Relaxed surfaces of ZnFOH (P-3m1)

Miller indices refer to the conventional cell with roughly a = 3.1 Å, c = 8.9 Å. A slab's termination, or an adsorbate's site, needn't be the most stable one. Unless it was free, the lattice is the bulk crystal's, which may come from another functional.

A (0001) slab (4 F, 4 H, 4 O and 4 Zn atoms), relaxed in r2SCAN+rVV10:
16
Lattice="3.1563 0 0 -1.5781 2.7334 0 0 0 29.2182" pbc="T T F"
F 0 1.822 7.016
Zn 0 0 7.981
O 1.578 0.911 9.004
H 1.578 0.911 9.968
H 0 1.822 10.518
O 0 1.822 11.482
Zn 0 0 12.506
F 1.578 0.911 13.47
F 0 1.822 15.748
Zn 0 0 16.712
O 1.578 0.911 17.736
H 1.578 0.911 18.7
H 0 1.822 19.25
O 0 1.822 20.214
Zn 0 0 21.238
F 1.578 0.911 22.202

A (0001) slab (6 F, 6 H, 6 O and 6 Zn atoms), relaxed in r2SCAN+rVV10 with the first 8 atoms held:
24
Lattice="3.1563 0 0 -1.5781 2.7334 0 0 0 38.0461" pbc="T T F"
F 0 1.822 15.798
Zn 0 0 16.759
O 1.578 0.911 17.784
H 1.578 0.911 18.743
H 0 1.822 19.303
O 0 1.822 20.262
Zn 0 0 21.287
F 1.578 0.911 22.248
F 0 1.822 7.016
Zn 0 0 7.981
O 1.578 0.911 9.004
H 1.578 0.911 9.968
H 0 1.822 10.518
O 0 1.822 11.482
Zn 0 0 12.506
F 1.578 0.911 13.47
F 0 1.822 24.576
Zn 0 0 25.54
O 1.578 0.911 26.564
H 1.578 0.911 27.528
H 0 1.822 28.078
O 0 1.822 29.042
Zn 0 0 30.065
F 1.578 0.911 31.03
